Relaxed structures: R-3c TeO3(0001) on P63/mmc WS2(0001)

4 cells of TeO3(0001) on 9 of WS2(0001), with [1-210] along [11-20]; the film is strained by −2.7% and −2.7% in the plane and +1.0% along its normal. The learned potential PET-MAD placed the film on the substrate, for up to three pairs of terminations. DFT then relaxed up to 6 Å on each side of the interface, with the rest of the substrate held and the rest of the film rigid, and the same atoms of each slab alone.

The interface (108 O, 72 S, 36 Te and 36 W atoms), relaxed in r2SCAN+rVV10:
252
Lattice="9.5022 0 0 -4.7511 8.2292 0 0 0 57.6" pbc="T T F"
S 1.585 0.913 6.54
S 4.752 0.913 6.54
S 7.92 0.913 6.54
S 0.001 3.656 6.54
S 3.169 3.656 6.54
S 6.336 3.656 6.54
S -1.583 6.399 6.54
S 1.585 6.399 6.54
S 4.752 6.399 6.54
W -0.001 1.827 8.102
W 3.167 1.827 8.102
W 6.334 1.827 8.102
W -1.584 4.57 8.102
W 1.583 4.57 8.102
W 4.751 4.57 8.102
W -3.168 7.314 8.102
W 0 7.314 8.102
W 3.167 7.314 8.102
S 1.584 0.914 9.664
S 4.751 0.914 9.664
S 7.919 0.914 9.664
S 0 3.657 9.664
S 3.168 3.657 9.664
S 6.335 3.657 9.664
S -1.584 6.4 9.664
S 1.584 6.4 9.664
S 4.751 6.4 9.664
S 0 1.829 12.717
S 3.167 1.829 12.717
S 6.335 1.829 12.717
S -1.584 4.572 12.717
S 1.584 4.572 12.717
S 4.751 4.572 12.717
S -3.167 7.315 12.717
S 0 7.315 12.717
S 3.167 7.315 12.717
W 1.584 0.914 14.279
W 4.751 0.914 14.279
W 7.918 0.914 14.279
W 0 3.657 14.279
W 3.167 3.657 14.279
W 6.335 3.657 14.279
W -1.584 6.401 14.279
W 1.584 6.401 14.279
W 4.751 6.401 14.279
S 0 1.829 15.841
S 3.167 1.829 15.841
S 6.335 1.829 15.841
S -1.584 4.572 15.841
S 1.584 4.572 15.841
S 4.751 4.572 15.841
S -3.167 7.315 15.841
S 0 7.315 15.841
S 3.167 7.315 15.841
S 1.584 0.914 18.927
S 4.751 0.914 18.927
S 7.918 0.914 18.927
S 0 3.657 18.927
S 3.167 3.657 18.927
S 6.335 3.657 18.927
S -1.584 6.401 18.927
S 1.584 6.401 18.927
S 4.751 6.401 18.927
W 0 1.829 20.488
W 3.167 1.829 20.488
W 6.335 1.829 20.488
W -1.584 4.572 20.488
W 1.584 4.572 20.488
W 4.751 4.572 20.488
W -3.167 7.315 20.488
W 0 7.315 20.488
W 3.167 7.315 20.488
S 1.584 0.914 22.05
S 4.751 0.914 22.05
S 7.918 0.914 22.05
S 0 3.657 22.05
S 3.167 3.657 22.05
S 6.335 3.657 22.05
S -1.584 6.401 22.05
S 1.584 6.401 22.05
S 4.751 6.401 22.05
S -1.55 2.742 25.089
S 1.608 2.745 25.11
S 4.777 2.733 25.145
S -3.142 5.472 25.084
S 0.047 5.466 25.113
S 3.178 5.479 25.124
S -4.747 8.223 25.096
S -1.548 8.216 25.144
S 1.622 8.207 25.104
W -1.558 4.571 26.649
W 0.026 1.826 26.656
W 3.167 1.833 26.696
W 6.394 1.8 26.662
W 1.611 4.55 26.699
W 4.784 4.591 26.671
W -3.173 7.285 26.652
W 0.066 7.284 26.68
W 3.188 7.309 26.686
S -1.568 8.179 28.145
S 0.028 0.005 28.219
S 4.816 2.742 28.165
S -1.552 2.758 28.207
S -3.133 5.481 28.235
S 0.016 5.462 28.248
S 1.583 2.717 28.255
S 3.204 5.477 28.256
S 1.617 8.227 28.262
O -1.612 8.094 29.634
O 4.908 2.767 29.652
O 8.122 1.482 30.483
O 2.303 3.654 30.749
O 1.707 6.421 30.656
O 5.036 7.453 30.998
Te 8.909 0.596 31.829
Te 1.811 5.028 31.805
Te 4.05 1.015 31.956
Te 6.3 5.189 31.987
O 1.009 1.058 32.806
O 5.778 3.568 32.82
O -1.495 5.154 32.825
O 5.671 0.971 32.926
O 3.415 5.124 32.893
O -1.383 7.725 32.865
O 8.087 2.11 33.038
O 0.882 6.314 33.041
O 3.277 2.295 33.09
O 0.937 3.763 33.075
O 3.25 7.743 33.122
O 5.688 6.365 33.292
Te 1.639 2.342 34.101
Te 6.547 2.258 34.081
Te -0.647 6.392 34.106
Te 4.014 6.389 34.21
O 2.383 0.905 35.173
O 4.943 2.356 35.18
O 2.523 3.613 35.234
O 7.284 3.634 35.19
O 0.031 5.019 35.248
O 4.796 5.004 35.247
O -2.196 6.462 35.235
O 0.139 7.746 35.213
O 7.179 0.892 35.267
O 0.126 2.322 35.258
O 2.464 6.399 35.283
O 4.86 7.735 35.266
Te 4.074 3.627 36.344
Te -3.061 7.778 36.341
Te -0.694 3.654 36.359
Te 1.672 7.77 36.365
O 0.874 0.899 37.447
O 5.625 0.899 37.447
O 3.287 2.265 37.447
O 8.038 2.265 37.447
O 0.896 3.671 37.448
O 5.647 3.671 37.448
O -1.502 5.013 37.447
O 3.249 5.013 37.447
O 0.911 6.38 37.447
O 5.663 6.38 37.447
O -1.479 7.786 37.448
O 3.272 7.786 37.448
Te 4.062 0.907 38.552
Te 8.813 0.907 38.552
Te 1.686 5.021 38.552
Te 6.437 5.021 38.552
O 2.5 0.915 39.66
O 7.251 0.915 39.66
O 0.098 2.255 39.659
O 4.849 2.255 39.659
O 2.459 3.665 39.659
O 7.21 3.665 39.659
O 0.124 5.03 39.66
O 4.876 5.03 39.66
O -2.278 6.37 39.659
O 2.473 6.37 39.659
O 0.084 7.779 39.659
O 4.835 7.779 39.659
Te 1.686 2.278 40.747
Te 6.437 2.278 40.747
Te -0.69 6.393 40.747
Te 4.061 6.393 40.747
O 0.912 0.894 41.836
O 5.663 0.894 41.836
O 3.272 2.3 41.837
O 8.023 2.3 41.837
O 0.874 3.642 41.836
O 5.625 3.642 41.836
O -1.464 5.008 41.836
O 3.287 5.008 41.836
O 0.896 6.414 41.837
O 5.647 6.414 41.837
O -1.502 7.757 41.836
O 3.249 7.757 41.836
Te -0.69 3.65 42.941
Te 4.062 3.65 42.941
Te -3.065 7.764 42.941
Te 1.686 7.764 42.941
O 2.473 0.884 44.048
O 7.224 0.884 44.048
O 0.084 2.293 44.049
O 4.835 2.293 44.049
O 2.5 3.658 44.049
O 7.251 3.658 44.049
O 0.098 4.999 44.048
O 4.849 4.999 44.048
O -2.292 6.408 44.049
O 2.459 6.408 44.049
O 0.125 7.773 44.049
O 4.876 7.773 44.049
Te 4.045 0.906 45.127
Te 8.828 0.907 45.129
Te 1.701 5.021 45.129
Te 6.421 5.021 45.127
O 5.624 0.893 46.27
O 0.871 0.959 46.306
O 3.251 2.227 46.3
O 8.008 2.231 46.271
O 0.921 3.703 46.299
O 5.665 3.658 46.272
O -1.503 5.008 46.27
O 3.247 5.074 46.306
O 0.881 6.346 46.271
O 5.626 6.341 46.3
O -1.462 7.773 46.272
O 3.297 7.818 46.299
Te 6.426 2.251 47.314
Te -0.701 6.366 47.314
Te 1.67 2.329 47.404
Te 4.045 6.443 47.404
O 7.198 3.613 48.402
O 0.072 7.727 48.402
O 4.873 2.305 48.456
O 0.087 2.377 48.495
O -2.254 6.42 48.456
O 2.463 6.491 48.495
O 2.498 3.627 48.56
O 4.874 7.742 48.56
O 2.427 1.031 48.674
O 4.802 5.145 48.674
O 7.148 1.043 48.752
O 0.021 5.158 48.752
Te 4.179 3.631 49.628
Te -0.823 3.678 49.606
Te -2.947 7.745 49.628
Te 1.553 7.792 49.606
O 4.77 0.62 50.609
O -2.357 4.735 50.609
O 6.081 3.886 50.818
O -1.045 8.001 50.818
O -0.173 2.996 51.137
O 2.202 7.11 51.137

The strained slab of R-3c TeO3(0001) alone (108 O and 36 Te atoms), relaxed in r2SCAN+rVV10:
144
Lattice="9.5022 0 0 -4.7511 8.2292 0 0 0 34.56" pbc="T T F"
O 7.798 1.052 7.013
O 0.718 5.219 6.995
O 2.145 0.782 7.243
O 4.518 4.861 7.242
O 0.941 0.061 7.274
O 3.324 4.117 7.311
Te 3.928 0.924 8.369
Te 8.903 0.852 8.399
Te 1.787 4.962 8.399
Te 6.293 5.029 8.365
O 0.998 3.512 9.344
O 5.721 3.536 9.374
O 3.371 7.633 9.357
O -1.399 7.651 9.363
O 5.618 0.94 9.492
O 8.064 2.193 9.52
O -1.512 5.053 9.487
O 0.938 6.298 9.524
O 0.89 0.928 9.64
O 3.26 2.231 9.565
O 3.27 5.048 9.638
O 5.628 6.348 9.552
Te 6.466 2.214 10.586
Te -0.662 6.325 10.581
Te 1.706 2.273 10.678
Te 4.083 6.393 10.68
O 7.203 0.855 11.724
O 4.906 2.328 11.724
O 7.271 3.559 11.716
O 0.074 4.968 11.722
O 4.837 5 11.748
O -2.223 6.443 11.72
O 0.144 7.67 11.714
O 2.461 0.885 11.751
O 0.15 2.319 11.758
O 2.52 3.606 11.755
O 2.526 6.432 11.76
O 4.896 7.721 11.76
Te -0.687 3.633 12.854
Te 4.093 3.63 12.857
Te -3.032 7.744 12.858
Te 1.688 7.747 12.853
O 0.891 0.88 13.95
O 5.642 0.88 13.95
O 3.304 2.247 13.951
O 8.056 2.247 13.951
O 0.914 3.652 13.952
O 5.665 3.652 13.952
O -1.484 4.995 13.95
O 3.267 4.995 13.95
O 0.929 6.361 13.951
O 5.68 6.361 13.951
O -1.462 7.767 13.952
O 3.289 7.767 13.952
Te 4.079 0.888 15.056
Te 8.83 0.888 15.056
Te 1.703 5.003 15.056
Te 6.455 5.003 15.056
O 2.518 0.896 16.163
O 7.269 0.896 16.163
O 0.115 2.237 16.163
O 4.866 2.237 16.163
O 2.477 3.646 16.163
O 7.228 3.646 16.163
O 0.142 5.011 16.163
O 4.893 5.011 16.163
O -2.26 6.351 16.163
O 2.491 6.351 16.163
O 0.101 7.761 16.163
O 4.852 7.761 16.163
Te 1.703 2.26 17.251
Te 6.454 2.26 17.251
Te -0.672 6.374 17.251
Te 4.079 6.374 17.251
O 0.929 0.875 18.34
O 5.68 0.875 18.34
O 3.289 2.281 18.341
O 8.04 2.281 18.341
O 0.891 3.623 18.34
O 5.642 3.623 18.34
O -1.447 4.99 18.34
O 3.304 4.99 18.34
O 0.914 6.396 18.341
O 5.665 6.396 18.341
O -1.484 7.738 18.34
O 3.267 7.738 18.34
Te -0.672 3.631 19.445
Te 4.079 3.631 19.445
Te -3.048 7.746 19.445
Te 1.703 7.746 19.445
O 2.491 0.865 20.552
O 7.242 0.865 20.552
O 0.101 2.275 20.552
O 4.852 2.275 20.552
O 2.518 3.639 20.552
O 7.269 3.639 20.552
O 0.115 4.98 20.552
O 4.866 4.98 20.552
O -2.274 6.389 20.552
O 2.477 6.389 20.552
O 0.142 7.754 20.552
O 4.893 7.754 20.552
Te 4.063 0.888 21.631
Te 8.845 0.888 21.632
Te 1.719 5.003 21.632
Te 6.439 5.002 21.631
O 0.889 0.941 22.81
O 5.642 0.875 22.774
O 3.268 2.208 22.804
O 8.025 2.213 22.775
O 5.682 3.639 22.776
O 0.939 3.685 22.803
O -1.485 4.989 22.774
O 3.264 5.055 22.81
O 0.899 6.327 22.775
O 5.644 6.322 22.804
O -1.444 7.754 22.776
O 3.314 7.799 22.803
Te 6.444 2.233 23.817
Te -0.683 6.347 23.817
Te 1.687 2.31 23.908
Te 4.063 6.425 23.908
O 7.216 3.594 24.906
O 0.089 7.709 24.906
O 4.89 2.287 24.96
O 0.105 2.358 24.999
O -2.236 6.401 24.96
O 2.48 6.472 24.999
O 2.516 3.608 25.063
O 4.891 7.723 25.063
O 2.444 1.012 25.178
O 4.82 5.127 25.178
O 7.165 1.024 25.256
O 0.039 5.139 25.256
Te 4.197 3.612 26.131
Te -0.805 3.659 26.109
Te -2.93 7.727 26.131
Te 1.57 7.774 26.109
O 4.788 0.602 27.113
O -2.339 4.716 27.113
O 6.099 3.867 27.321
O -1.028 7.982 27.321
O -0.156 2.977 27.641
O 2.22 7.092 27.641
